Relaxed point defects in ZnAlPS (R3m)

Each is one defect in a periodic cell, named by the atoms that it adds and removes. Nearby atoms may have rearranged, and its site needn't be the most stable one. Unless it was free, the lattice is the bulk crystal's, which may come from another functional.

Zn in place of one S atom (Al12P12S11Zn13, charge +3, atomic moments summing to 0.4 μB), relaxed in r2SCAN:
48
Lattice="-7.6941 2.2211 -6.256 -1.9235 -7.7738 -6.256 -9.6176 1.1105 6.256" pbc="T T T"
P -9.585 -5.534 -10.165
Al -9.693 -3.293 -9.367
S -3.867 -6.642 -7.154
S -7.684 -0.034 -7.155
S -13.447 -3.307 -7.13
S -9.604 -3.335 -7.098
S -5.764 -3.33 -7.097
Zn -11.531 -4.442 -6.296
Zn -7.679 -4.439 -6.265
Zn -9.643 -1.122 -6.278
Zn -15.055 -4.627 -6.191
Zn -3.848 -4.438 -6.249
Zn -5.766 -1.118 -6.248
Zn -8.016 2.03 -6.213
Zn -17.321 -3.336 -5.204
P -9.609 -1.099 -3.956
P -11.529 2.226 -3.955
P -15.429 -4.424 -3.897
P -11.582 -4.412 -3.945
P -7.675 -4.43 -3.917
P -3.869 -4.437 -3.936
P -17.318 -1.154 -3.9
P -13.448 -1.1 -3.943
P -5.777 -1.129 -3.935
Al -9.629 -5.557 -3.615
Al -13.429 -5.604 -3.19
Al -5.766 -5.573 -3.186
Al -11.518 -2.187 -3.192
Al -7.71 -2.205 -3.188
Al -3.86 -2.227 -3.173
Al -13.425 1.116 -3.192
Al -9.66 1.088 -3.174
Al -15.316 -2.178 -3.108
Al -5.775 1.029 -3.108
S -11.56 -2.214 -0.887
S -7.669 -2.225 -0.877
S -3.834 -2.22 -0.881
S -13.474 1.098 -0.887
S -9.599 1.116 -0.881
S -5.759 1.116 -0.839
Zn -5.74 -3.313 -0.004
Zn -11.532 0.013 -0.046
Zn -7.682 -0.002 -0.04
Zn -3.861 -0.028 -0.021
Zn -9.619 -2.957 0.059
P -11.564 -0.013 2.281
P -7.688 -0.047 2.311
Al -9.643 -1.053 3.065

Zn in place of one S atom (Al12P12S11Zn13, charge -1, atomic moments summing to 0.5 μB), relaxed in r2SCAN:
48
Lattice="-7.6941 2.2211 -6.256 -1.9235 -7.7738 -6.256 -9.6176 1.1105 6.256" pbc="T T T"
P -9.668 -5.561 -10.1
Al -9.588 -3.326 -9.387
S -5.776 -3.337 -7.158
S -4.032 -6.617 -7.139
S -13.323 -3.365 -7.089
S -9.591 -3.34 -7.066
S -7.746 0.019 -7.039
Zn -15.467 -4.391 -6.76
Zn -13.47 -1.147 -6.259
Zn -5.803 -1.115 -6.265
Zn -2.167 -7.725 -6.18
Zn -7.658 -4.451 -6.249
Zn -3.867 -4.426 -6.244
Zn -9.63 -1.13 -6.2
Zn -11.437 -4.485 -6.077
P -15.415 -4.414 -4.161
P -7.596 -4.442 -3.918
P -3.798 -4.433 -3.916
P -13.418 -1.193 -3.935
P -9.608 -1.127 -3.863
P -5.758 -1.113 -3.927
P -11.544 2.202 -3.886
P -17.307 -1.044 -3.834
P -11.367 -4.555 -3.709
Al -13.483 -5.497 -3.204
Al -15.388 -2.246 -3.23
Al -13.445 1.019 -3.165
Al -5.745 1.137 -3.238
Al -5.686 -5.558 -3.135
Al -11.499 -2.287 -3.104
Al -7.666 -2.229 -3.131
Al -3.834 -2.212 -3.147
Al -9.63 1.094 -3.087
Al -9.279 -5.741 -2.932
S -13.468 1.041 -0.877
S -5.784 1.129 -0.901
S -7.673 -2.203 -0.835
S -3.848 -2.228 -0.837
S -11.612 -2.115 -0.816
S -9.63 1.108 -0.781
Zn -9.875 -5.401 -0.554
Zn -7.682 -0.001 -0.003
Zn -3.928 -0.009 0.034
Zn -9.722 -3.16 0.082
Zn -11.575 0.041 0.063
P -7.653 -0.069 2.328
P -11.536 0.025 2.384
Al -9.606 -1.064 3.177

Zn in place of one S atom (Al12P12S11Zn13, charge -3, atomic moments summing to 0.5 μB), loosely relaxed in r2SCAN:
48
Lattice="-7.6941 2.2211 -6.256 -1.9235 -7.7738 -6.256 -9.6176 1.1105 6.256" pbc="T T T"
P -9.699 -5.602 -10.085
Al -9.562 -3.344 -9.464
S -5.742 -3.318 -7.157
S -3.986 -6.68 -7.054
S -9.59 -3.375 -7.126
S -13.315 -3.301 -7.117
S -7.773 -0.114 -7.057
Zn -15.406 -4.361 -6.498
Zn -7.635 -4.417 -6.269
Zn -11.508 -4.464 -6.18
Zn -9.648 -1.189 -6.209
Zn -13.46 -1.113 -6.241
Zn -7.792 2.163 -6.212
P -15.345 -4.447 -3.983
P -17.296 -1.073 -3.988
P -11.493 -4.47 -3.862
P -7.636 -4.41 -3.947
P -3.812 -4.435 -3.923
P -13.454 -1.104 -3.915
P -9.627 -1.131 -3.866
P -5.749 -1.086 -3.923
P -11.566 2.222 -3.864
Al -15.402 -2.227 -3.229
Al -5.752 1.163 -3.206
Al -13.463 -5.521 -3.106
Al -5.741 -5.526 -3.146
Al -11.553 -2.257 -3.113
Al -7.657 -2.211 -3.144
Al -3.835 -2.214 -3.148
Al -13.506 1.119 -3.114
Al -9.651 1.091 -3.065
Al -9.484 -5.471 -2.882
S -7.588 -2.106 -0.857
S -5.797 1.147 -0.871
S -11.585 -2.168 -0.83
S -3.836 -2.217 -0.836
S -13.443 1.045 -0.831
S -9.678 1.079 -0.767
Zn -9.771 -5.642 -0.58
Zn -9.551 -3.388 -0.253
Zn -13.45 -3.347 -0.006
Zn -15.392 0.015 -0.005
Zn -11.609 -0.036 0.087
Zn -7.702 0.041 0.079
Zn -3.933 0.007 0.051
P -11.527 0.007 2.415
P -7.697 0.061 2.395
Al -9.587 -1.128 3.147

Zn in place of one P atom (Al12P11S12Zn13, charge +1), relaxed in r2SCAN:
48
Lattice="-7.6941 2.2211 -6.256 -1.9235 -7.7738 -6.256 -9.6176 1.1105 6.256" pbc="T T T"
Zn -9.559 -5.477 -10.234
Al -9.641 -3.084 -9.612
S -9.613 -3.394 -7.267
S -3.966 -6.552 -7.15
S -13.486 -3.358 -7.082
S -5.837 -3.255 -7.11
S -7.709 0.157 -6.977
Zn -11.535 -4.439 -6.278
Zn -7.711 -4.435 -6.267
Zn -3.92 -4.343 -6.268
Zn -9.601 -1.165 -6.268
Zn -15.436 -4.446 -6.222
Zn -13.447 -1.144 -6.224
Zn -5.777 -1.05 -6.225
P -3.941 -4.369 -3.951
P -11.612 -4.466 -3.941
P -7.678 -4.523 -3.936
P -15.629 -4.424 -3.888
P -9.585 -1.285 -3.928
P -5.765 -1.208 -3.902
P -13.469 -1.136 -3.896
P -17.272 -0.955 -3.911
P -11.323 2.129 -3.828
Al -13.61 -5.511 -3.208
Al -9.64 -5.534 -3.191
Al -5.75 -5.613 -3.132
Al -11.568 -2.271 -3.15
Al -7.648 -2.341 -3.136
Al -15.439 -2.191 -3.144
Al -3.835 -2.213 -3.114
Al -13.361 1.078 -3.104
Al -9.489 0.824 -2.989
Al -5.866 0.866 -2.949
S -9.589 -5.449 -0.876
S -3.817 -2.256 -0.817
S -11.56 -2.21 -0.847
S -7.65 -2.229 -0.838
S -13.433 1.11 -0.803
S -9.567 1.041 -0.738
S -5.724 1.045 -0.702
Zn -11.599 -6.357 -0.242
Zn -9.608 -3.236 0.016
Zn -7.655 -0.059 0.125
Zn -3.782 -0.073 0.105
Zn -11.549 -0.026 0.075
P -11.542 0.018 2.402
P -7.604 -0.005 2.437
Al -9.576 -0.995 3.198

Zn in place of one P atom (Al12P11S12Zn13, charge +3), relaxed in r2SCAN:
48
Lattice="-7.6941 2.2211 -6.256 -1.9235 -7.7738 -6.256 -9.6176 1.1105 6.256" pbc="T T T"
Al -9.614 -3.059 -9.37
Zn -9.622 -5.548 -8.452
S -3.888 -6.638 -7.123
S -9.613 -3.362 -7.102
S -13.49 -3.328 -7.113
S -5.737 -3.311 -7.121
S -7.696 -0.046 -7.126
Zn -15.394 -4.469 -6.283
Zn -13.488 -1.124 -6.254
Zn -11.641 -4.402 -6.194
Zn -7.591 -4.379 -6.204
Zn -9.661 -1.02 -6.24
P -15.396 -4.391 -3.958
P -17.274 -1.141 -3.965
P -5.786 -1.13 -3.953
P -11.545 -4.431 -3.899
P -7.692 -4.441 -3.911
P -3.873 -4.444 -3.949
P -13.452 -1.1 -3.939
P -9.59 -1.133 -3.937
P -11.549 2.259 -3.944
Al -13.483 -5.538 -3.2
Al -9.612 -5.549 -3.197
Al -15.349 -2.195 -3.152
Al -11.553 -2.212 -3.169
Al -3.848 -2.22 -3.193
Al -13.463 1.099 -3.168
Al -5.777 -5.534 -3.144
Al -7.681 -2.235 -3.148
Al -9.818 0.998 -3.107
Al -5.53 0.976 -3.111
S -9.61 -5.55 -0.868
S -11.527 -2.209 -0.87
S -7.701 -2.246 -0.863
S -3.87 -2.237 -0.888
S -13.446 1.116 -0.868
S -9.598 1.118 -0.825
S -5.8 1.134 -0.847
Zn -13.434 -3.294 -0.016
Zn -9.64 -3.322 -0.037
Zn -11.63 -0.053 0.046
Zn -3.794 -0.082 0.006
Zn -15.344 0.011 -0.02
Zn -7.705 -0.115 0.061
P -11.541 0.002 2.351
P -7.688 -0.008 2.356
Al -9.616 -1.133 3.053
Zn -9.635 1.101 5.638

Zn in place of one P atom (Al12P11S12Zn13, charge +5), loosely relaxed in r2SCAN:
48
Lattice="-7.6941 2.2211 -6.256 -1.9235 -7.7738 -6.256 -9.6176 1.1105 6.256" pbc="T T T"
Al -9.606 -2.745 -9.33
Zn -9.613 -5.555 -7.469
S -3.881 -6.641 -7.157
S -13.547 -3.293 -7.152
S -5.667 -3.274 -7.161
S -7.696 -0.04 -7.156
S -9.601 -3.326 -7.144
Zn -15.418 -4.478 -6.323
Zn -11.793 -4.296 -6.164
Zn -7.428 -4.287 -6.18
Zn -9.667 -0.849 -6.221
P -3.891 -4.454 -4.011
P -15.37 -4.378 -4.006
P -9.6 -1.176 -3.963
P -17.246 -1.127 -4.005
P -13.446 -1.098 -3.961
P -5.803 -1.141 -4.013
P -11.59 2.269 -3.96
P -11.53 -4.459 -3.92
P -7.675 -4.43 -3.933
Al -13.471 -5.537 -3.234
Al -9.585 -5.533 -3.216
Al -5.775 -5.528 -3.159
Al -15.334 -2.191 -3.175
Al -11.574 -2.246 -3.208
Al -7.675 -2.235 -3.157
Al -3.865 -2.231 -3.239
Al -13.503 1.095 -3.204
Al -5.256 0.828 -3.076
Al -10.135 0.812 -3.037
S -9.604 -5.546 -0.9
S -7.708 -2.31 -0.894
S -11.512 -2.211 -0.911
S -3.898 -2.244 -0.928
S -13.441 1.129 -0.906
S -9.609 1.119 -0.866
S -5.755 1.117 -0.889
Zn -13.394 -3.31 -0.075
Zn -9.669 -3.342 -0.067
Zn -15.337 0.045 -0.078
Zn -5.798 -3.344 -0.001
Zn -3.651 -0.161 0.036
Zn -7.707 -0.293 0.098
Zn -11.779 -0.14 0.079
P -11.554 -0.005 2.342
P -7.706 0.016 2.341
Al -9.612 -1.123 3.023
Zn -9.621 1.109 5.569

Zn in place of one P atom (Al12P11S12Zn13, charge -1), relaxed in r2SCAN:
48
Lattice="-7.6941 2.2211 -6.256 -1.9235 -7.7738 -6.256 -9.6176 1.1105 6.256" pbc="T T T"
Zn -9.62 -5.293 -10.381
Al -9.773 -3.22 -9.325
S -3.858 -6.634 -7.156
S -7.677 -0.04 -7.158
S -13.487 -3.344 -7.087
S -5.777 -3.35 -7.126
S -9.631 -3.242 -7.012
Zn -7.708 -4.461 -6.284
Zn -5.782 -1.129 -6.257
Zn -3.844 -4.463 -6.229
Zn -15.45 -4.446 -6.231
Zn -11.542 -4.393 -6.212
Zn -13.448 -1.124 -6.229
Zn -9.586 -1.039 -6.145
P -7.694 -4.495 -3.956
P -15.621 -4.468 -3.904
P -11.609 -4.419 -3.893
P -3.931 -4.336 -3.9
P -5.779 -1.199 -3.926
P -17.378 -1.11 -3.918
P -13.481 -1.129 -3.898
P -9.581 -1.088 -3.817
P -11.312 2.171 -3.826
Al -9.638 -5.559 -3.239
Al -13.604 -5.503 -3.175
Al -7.684 -2.299 -3.156
Al -15.459 -2.234 -3.172
Al -5.762 -5.574 -3.149
Al -11.536 -2.205 -3.135
Al -3.849 -2.176 -3.108
Al -6.096 0.946 -3.145
Al -13.34 1.102 -3.136
Al -9.261 1.092 -2.91
S -9.56 -5.509 -0.975
S -7.682 -2.255 -0.837
S -11.545 -2.209 -0.832
S -3.832 -2.202 -0.802
S -13.438 1.095 -0.83
S -5.744 1.063 -0.82
S -9.584 1.098 -0.664
Zn -9.641 -3.363 0.014
Zn -11.559 -0.02 0.075
Zn -7.627 -0.044 0.071
Zn -3.78 0.022 0.088
P -11.539 0.022 2.391
P -7.614 -0.045 2.383
Al -9.592 -1.129 3.077
Zn -9.513 1.097 6.128

Zn in place of one P atom (Al12P11S12Zn13, charge -3), relaxed in r2SCAN:
48
Lattice="-7.6941 2.2211 -6.256 -1.9235 -7.7738 -6.256 -9.6176 1.1105 6.256" pbc="T T T"
Zn -9.586 -5.538 -12.404
Zn -9.681 -5.59 -10.162
Al -9.551 -3.459 -9.425
S -3.889 -6.662 -7.157
S -7.714 -0.045 -7.156
S -13.437 -3.329 -7.1
S -5.757 -3.325 -7.11
S -9.601 -3.269 -7.044
Zn -11.497 -4.452 -6.258
Zn -7.7 -4.438 -6.259
Zn -3.862 -4.506 -6.191
Zn -15.401 -4.427 -6.24
Zn -13.455 -1.106 -6.228
Zn -9.612 -1.088 -6.161
Zn -5.831 -1.096 -6.19
P -11.528 -4.479 -3.915
P -3.797 -4.458 -3.868
P -15.345 -4.44 -3.926
P -7.624 -4.399 -3.923
P -17.29 -1.075 -3.929
P -13.471 -1.112 -3.891
P -5.757 -1.058 -3.868
P -9.676 -1.136 -3.834
P -11.596 2.185 -3.838
Al -13.473 -5.559 -3.17
Al -5.714 -5.568 -3.166
Al -9.544 -5.51 -3.197
Al -3.91 -2.258 -3.15
Al -15.402 -2.228 -3.172
Al -7.679 -2.161 -3.164
Al -5.845 1.234 -3.172
Al -11.558 -2.267 -3.147
Al -13.515 1.121 -3.144
Al -9.588 1.131 -3.113
S -9.542 -5.514 -0.933
S -11.565 -2.245 -0.836
S -7.678 -2.196 -0.841
S -3.85 -2.216 -0.821
S -13.496 1.102 -0.833
S -9.686 1.07 -0.756
S -5.709 1.105 -0.792
Zn -9.614 -3.355 0.011
Zn -7.676 0.048 -0.002
Zn -11.583 -0.026 0.07
Zn -3.829 0.008 0.092
P -7.722 0.029 2.341
P -11.587 -0.026 2.388
Al -9.628 -1.117 3.087

Zn in place of one P atom (Al12P11S12Zn13, charge +4, atomic moments summing to 0.4 μB), relaxed in r2SCAN:
48
Lattice="-7.6941 2.2211 -6.256 -1.9235 -7.7738 -6.256 -9.6176 1.1105 6.256" pbc="T T T"
Al -9.618 -2.895 -9.333
Zn -9.641 -5.567 -8.16
S -3.89 -6.64 -7.143
S -9.619 -3.387 -7.116
S -13.506 -3.32 -7.121
S -5.73 -3.301 -7.132
S -7.698 -0.046 -7.147
Zn -15.401 -4.473 -6.294
Zn -11.7 -4.378 -6.169
Zn -7.546 -4.357 -6.187
Zn -9.66 -0.948 -6.234
P -15.391 -4.385 -3.97
P -3.887 -4.44 -3.988
P -17.264 -1.138 -3.978
P -13.448 -1.099 -3.951
P -5.79 -1.142 -3.987
P -11.534 -4.438 -3.895
P -7.679 -4.436 -3.909
P -9.59 -1.153 -3.946
P -11.561 2.264 -3.946
Al -13.477 -5.531 -3.217
Al -9.596 -5.539 -3.199
Al -15.341 -2.191 -3.156
Al -11.563 -2.219 -3.18
Al -3.842 -2.216 -3.21
Al -13.473 1.092 -3.178
Al -5.774 -5.531 -3.142
Al -7.675 -2.238 -3.145
Al -9.923 0.932 -3.077
Al -5.4 0.896 -3.075
S -9.601 -5.546 -0.876
S -7.706 -2.263 -0.869
S -11.52 -2.207 -0.884
S -3.88 -2.24 -0.904
S -13.439 1.122 -0.88
S -5.821 1.136 -0.857
S -9.587 1.128 -0.83
Zn -13.427 -3.295 -0.059
Zn -15.342 0.025 -0.057
Zn -9.65 -3.33 -0.048
Zn -5.801 -3.346 -0.002
Zn -3.732 -0.116 0.022
Zn -7.721 -0.174 0.088
Zn -11.699 -0.094 0.061
P -11.534 0.005 2.348
P -7.686 0.006 2.36
Al -9.603 -1.129 3.036
Zn -9.627 1.106 5.575

Zn in place of one P atom (Al12P11S12Zn13, charge -2, atomic moments summing to 0.4 μB), relaxed in r2SCAN:
48
Lattice="-7.6941 2.2211 -6.256 -1.9235 -7.7738 -6.256 -9.6176 1.1105 6.256" pbc="T T T"
Zn -9.598 -5.544 -10.229
Al -9.722 -3.389 -9.419
S -3.859 -6.65 -7.144
S -13.458 -3.329 -7.097
S -9.617 -3.266 -7.06
S -5.776 -3.335 -7.123
S -7.692 -0.016 -7.142
Zn -7.708 -4.455 -6.284
Zn -3.865 -4.478 -6.227
Zn -19.13 -4.378 -6.235
Zn -15.412 -4.436 -6.231
Zn -11.514 -4.412 -6.232
Zn -13.456 -1.108 -6.231
Zn -9.587 -1.076 -6.161
Zn -5.811 -1.108 -6.229
P -7.678 -4.43 -3.95
P -15.42 -4.474 -3.912
P -11.549 -4.428 -3.901
P -3.882 -4.399 -3.901
P -5.749 -1.162 -3.902
P -17.356 -1.124 -3.911
P -13.49 -1.122 -3.898
P -9.628 -1.07 -3.828
P -11.515 2.196 -3.833
Al -5.765 -5.552 -3.16
Al -13.492 -5.533 -3.163
Al -9.591 -5.537 -3.222
Al -15.435 -2.248 -3.176
Al -7.692 -2.212 -3.159
Al -5.868 1.049 -3.163
Al -11.541 -2.211 -3.141
Al -3.862 -2.23 -3.12
Al -13.457 1.11 -3.141
Al -9.505 1.182 -3.001
S -9.534 -5.503 -0.957
S -11.554 -2.221 -0.832
S -7.687 -2.219 -0.84
S -3.835 -2.215 -0.808
S -13.473 1.102 -0.832
S -5.717 1.072 -0.804
S -9.653 1.094 -0.705
Zn -9.627 -3.352 0.025
Zn -7.662 0.007 0.022
Zn -11.584 -0.023 0.082
Zn -3.801 0.011 0.089
P -11.556 -0.008 2.398
P -7.688 -0.014 2.354
Al -9.616 -1.145 3.094

Al in place of one S atom (Al13P12S11Zn12, charge +3), relaxed in r2SCAN:
48
Lattice="-7.6941 2.2211 -6.256 -1.9235 -7.7738 -6.256 -9.6176 1.1105 6.256" pbc="T T T"
P -9.574 -5.531 -10.226
Al -9.7 -3.301 -9.39
S -3.88 -6.642 -7.184
S -13.44 -3.314 -7.152
S -7.683 -0.044 -7.183
S -9.605 -3.335 -7.124
S -5.775 -3.342 -7.124
Zn -15.118 -4.595 -6.289
Zn -11.525 -4.452 -6.311
Zn -7.692 -4.45 -6.281
Zn -9.651 -1.117 -6.302
Al -17.326 -3.34 -5.334
P -15.448 -4.422 -3.951
P -11.578 -4.416 -3.962
P -3.869 -4.438 -3.97
P -17.323 -1.176 -3.953
P -13.452 -1.106 -3.968
P -9.605 -1.101 -3.98
P -5.777 -1.135 -3.972
P -11.526 2.226 -3.973
P -7.682 -4.437 -3.933
Al -9.633 -5.563 -3.543
Al -13.435 -5.598 -3.221
Al -5.765 -5.57 -3.208
Al -11.52 -2.188 -3.216
Al -7.707 -2.209 -3.21
Al -3.859 -2.229 -3.201
Al -13.426 1.109 -3.218
Al -9.652 1.089 -3.206
Al -15.319 -2.184 -3.133
Al -5.78 1.02 -3.135
S -11.565 -2.202 -0.915
S -7.662 -2.217 -0.899
S -3.842 -2.22 -0.909
S -13.463 1.088 -0.918
S -9.596 1.116 -0.912
S -5.763 1.113 -0.87
Zn -0.255 -0.15 -0.072
Zn -11.524 0.019 -0.066
Zn -7.686 0.007 -0.055
Zn -13.463 -3.326 -0.029
Zn -5.744 -3.322 -0.03
Zn -9.618 -2.995 -0.026
Zn -15.372 -0.013 -0.033
Zn -3.867 -0.033 -0.037
P -11.561 -0.014 2.259
P -7.689 -0.047 2.293
Al -9.64 -1.064 3.038

Al in place of one S atom (Al13P12S11Zn12, charge +5), loosely relaxed in r2SCAN:
48
Lattice="-7.6941 2.2211 -6.256 -1.9235 -7.7738 -6.256 -9.6176 1.1105 6.256" pbc="T T T"
P -9.59 -5.541 -10.245
Al -9.78 -3.246 -9.37
S -3.918 -6.629 -7.197
S -13.427 -3.292 -7.185
S -7.698 -0.077 -7.193
S -9.601 -3.348 -7.137
S -5.748 -3.327 -7.14
Zn -11.534 -4.434 -6.349
Zn -7.656 -4.419 -6.311
Zn -9.685 -1.145 -6.324
Zn -8.231 1.914 -6.251
Zn -14.889 -4.712 -6.243
Al -17.314 -3.335 -4.595
P -15.416 -4.429 -3.964
P -11.585 -4.407 -4.002
P -7.679 -4.435 -3.976
P -3.903 -4.423 -3.999
P -5.776 -1.175 -4
P -17.309 -1.145 -3.959
P -13.402 -1.079 -4.004
P -9.591 -1.109 -4.01
P -11.523 2.239 -4.009
Al -9.63 -5.563 -3.735
Al -13.343 -5.657 -3.199
Al -5.784 -5.571 -3.235
Al -11.496 -2.189 -3.24
Al -7.713 -2.226 -3.235
Al -3.866 -2.237 -3.193
Al -9.753 1.028 -3.168
Al -13.411 1.128 -3.241
Al -15.217 -2.129 -3.115
Al -5.773 0.921 -3.114
S -11.561 -2.213 -0.937
S -7.639 -2.214 -0.929
S -3.842 -2.217 -0.917
S -13.472 1.086 -0.938
S -9.601 1.116 -0.912
S -5.777 1.135 -0.882
Zn -5.737 -3.315 -0.052
Zn -11.54 0.002 -0.103
Zn -7.679 -0.004 -0.094
Zn -3.914 -0.037 -0.068
Zn -13.453 -3.311 -0.042
Zn -9.6 -2.754 0.022
Zn -15.365 -0.013 -0.044
P -11.583 -0.028 2.225
P -7.681 -0.06 2.253
Al -9.642 -0.955 3.06

Al in place of one S atom (Al13P12S11Zn12, charge -1), loosely relaxed in r2SCAN:
48
Lattice="-7.6941 2.2211 -6.256 -1.9235 -7.7738 -6.256 -9.6176 1.1105 6.256" pbc="T T T"
P -9.682 -5.628 -10.144
Al -9.585 -3.371 -9.527
S -9.585 -3.401 -7.193
S -5.763 -3.347 -7.205
S -7.769 -0.214 -7.155
S -3.956 -6.732 -7.083
S -13.343 -3.334 -7.134
Zn -15.201 -4.556 -6.306
Zn -11.487 -4.487 -6.292
Zn -3.874 -4.497 -6.301
Zn -7.65 -4.446 -6.322
Zn -9.672 -1.221 -6.263
Zn -7.853 2.076 -6.254
P -17.294 -1.193 -4.18
P -3.831 -4.461 -3.967
P -11.585 -4.403 -3.967
P -7.606 -4.364 -3.993
P -13.513 -1.056 -3.962
P -15.328 -4.504 -3.922
P -9.641 -1.141 -3.925
P -5.734 -1.099 -3.949
P -11.556 2.21 -3.89
Al -15.396 -2.259 -3.27
Al -5.746 -5.551 -3.17
Al -11.612 -2.19 -3.202
Al -7.654 -2.163 -3.174
Al -3.833 -2.248 -3.181
Al -5.763 1.116 -3.2
Al -13.436 -5.595 -3.12
Al -9.573 -5.181 -3.083
Al -13.487 1.145 -3.106
Al -9.646 1.068 -3.114
S -11.591 -2.254 -0.913
S -3.86 -2.251 -0.872
S -7.67 -2.146 -0.866
S -5.793 1.095 -0.865
S -13.381 0.955 -0.831
S -9.636 1.05 -0.804
Al -9.618 -6.026 -0.679
Zn -9.625 -3.507 -0.486
Zn -5.799 -3.342 -0.027
Zn -11.524 -0.115 0.042
Zn -15.39 -0.034 -0.025
Zn -3.92 -0.043 0.028
Zn -7.692 0.06 0.145
P -11.515 -0.043 2.359
P -7.708 0.158 2.54
Al -9.599 -1.197 3.052

Al in place of one S atom (Al13P12S11Zn12, charge -3), relaxed in r2SCAN:
48
Lattice="-7.6941 2.2211 -6.256 -1.9235 -7.7738 -6.256 -9.6176 1.1105 6.256" pbc="T T T"
P -9.672 -5.622 -10.126
Al -9.584 -3.375 -9.466
S -9.61 -3.409 -7.151
S -13.38 -3.323 -7.182
S -5.693 -3.328 -7.158
S -3.94 -6.718 -7.065
S -7.76 -0.115 -7.067
Zn -7.615 -4.434 -6.357
Zn -11.577 -4.488 -6.312
Zn -15.425 -4.331 -6.262
Zn -9.643 -1.214 -6.256
Zn -13.47 -1.143 -6.282
Zn -7.675 2.173 -6.24
P -7.66 -4.455 -4.06
P -11.569 -4.474 -4.015
P -15.333 -4.492 -3.883
P -3.828 -4.472 -3.949
P -9.629 -1.165 -3.917
P -17.297 -1.094 -3.892
P -13.446 -1.13 -3.948
P -5.756 -1.133 -3.949
P -11.564 2.189 -3.912
Al -9.596 -5.575 -3.249
Al -5.782 -5.557 -3.206
Al -11.545 -2.296 -3.153
Al -7.676 -2.278 -3.207
Al -15.376 -2.248 -3.211
Al -3.834 -2.25 -3.177
Al -13.505 1.099 -3.151
Al -5.759 1.107 -3.206
Al -13.438 -5.576 -3.109
Al -9.642 1.061 -3.136
Al -9.675 -5.617 -0.865
S -11.535 -2.222 -0.863
S -7.625 -2.205 -0.926
S -3.834 -2.248 -0.869
S -13.45 1.08 -0.862
S -5.797 1.099 -0.893
S -9.675 1.042 -0.843
Zn -7.719 -0.064 -0.053
Zn -9.54 -3.458 -0.024
Zn -13.405 -3.382 -0.032
Zn -11.625 -0.066 0.006
Zn -15.371 0.011 -0.032
Zn -3.91 -0.016 0.006
P -7.712 -0.06 2.242
P -11.531 -0.026 2.36
Al -9.599 -1.134 3.143

Al in place of one S atom (Al13P12S11Zn12, charge +2, atomic moments summing to 0.4 μB), relaxed in r2SCAN:
48
Lattice="-7.6941 2.2211 -6.256 -1.9235 -7.7738 -6.256 -9.6176 1.1105 6.256" pbc="T T T"
P -9.504 -5.489 -10.283
Al -9.623 -3.264 -9.424
S -3.924 -6.633 -7.171
S -7.708 -0.086 -7.171
S -13.462 -3.35 -7.122
S -9.608 -3.355 -7.138
S -5.78 -3.339 -7.121
Zn -15.284 -4.6 -6.358
Zn -11.53 -4.448 -6.274
Zn -7.692 -4.443 -6.258
Zn -9.672 -1.161 -6.286
Al -17.375 -3.372 -5.758
P -15.386 -4.412 -3.954
P -3.842 -4.431 -3.956
P -17.283 -1.126 -3.958
P -13.451 -1.105 -3.973
P -9.587 -1.089 -3.962
P -5.758 -1.116 -3.956
P -11.508 2.236 -3.968
P -11.535 -4.41 -3.92
P -7.657 -4.425 -3.904
Al -9.596 -5.543 -3.389
Al -13.438 -5.561 -3.22
Al -5.737 -5.559 -3.172
Al -15.337 -2.192 -3.152
Al -11.522 -2.17 -3.201
Al -7.681 -2.194 -3.174
Al -3.833 -2.215 -3.198
Al -13.408 1.098 -3.201
Al -9.602 1.121 -3.222
Al -5.714 1.067 -3.169
S -11.587 -2.153 -0.906
S -7.708 -2.213 -0.869
S -3.854 -2.229 -0.896
S -13.43 1.033 -0.906
S -9.568 1.135 -0.916
S -5.785 1.129 -0.883
Zn -9.7 -3.17 -0.107
Zn -13.463 -3.304 -0.018
Zn -5.786 -3.342 -0.036
Zn -0.46 -0.269 -0.031
Zn -15.366 -0.017 -0.019
Zn -11.49 0.031 -0.039
Zn -7.688 0.005 -0.017
Zn -3.915 -0.025 -0.039
P -11.528 0.007 2.287
P -7.66 -0.015 2.336
Al -9.61 -1.086 3.035

Al in place of one S atom (Al13P12S11Zn12, charge +4, atomic moments summing to 0.4 μB), relaxed in r2SCAN:
48
Lattice="-7.6941 2.2211 -6.256 -1.9235 -7.7738 -6.256 -9.6176 1.1105 6.256" pbc="T T T"
P -9.574 -5.532 -10.222
Al -9.731 -3.274 -9.381
S -3.893 -6.636 -7.188
S -13.441 -3.302 -7.169
S -7.691 -0.06 -7.186
S -9.607 -3.339 -7.131
S -5.759 -3.333 -7.13
Zn -11.538 -4.442 -6.334
Zn -7.674 -4.427 -6.301
Zn -9.673 -1.127 -6.313
Zn -8.11 1.978 -6.257
Zn -14.984 -4.671 -6.238
Al -17.317 -3.337 -5.007
P -11.583 -4.41 -3.987
P -7.675 -4.433 -3.959
P -3.882 -4.432 -3.981
P -5.777 -1.15 -3.985
P -13.432 -1.095 -3.981
P -9.596 -1.102 -3.995
P -11.522 2.232 -3.994
P -15.435 -4.423 -3.944
P -17.316 -1.163 -3.947
Al -9.629 -5.562 -3.677
Al -13.392 -5.625 -3.21
Al -5.773 -5.573 -3.223
Al -11.506 -2.187 -3.234
Al -7.71 -2.215 -3.224
Al -3.862 -2.232 -3.199
Al -13.416 1.119 -3.232
Al -9.694 1.064 -3.188
Al -15.277 -2.159 -3.123
Al -5.775 0.978 -3.124
S -11.561 -2.216 -0.931
S -7.65 -2.218 -0.914
S -3.846 -2.216 -0.914
S -13.466 1.085 -0.929
S -9.604 1.115 -0.913
S -5.774 1.128 -0.875
Zn -11.533 -0.001 -0.089
Zn -7.689 -0.002 -0.077
Zn -3.892 -0.03 -0.056
Zn -13.456 -3.319 -0.032
Zn -5.74 -3.319 -0.037
Zn -9.609 -2.867 0.014
Zn -15.368 -0.012 -0.037
P -11.57 -0.02 2.24
P -7.683 -0.056 2.27
Al -9.64 -1.015 3.047
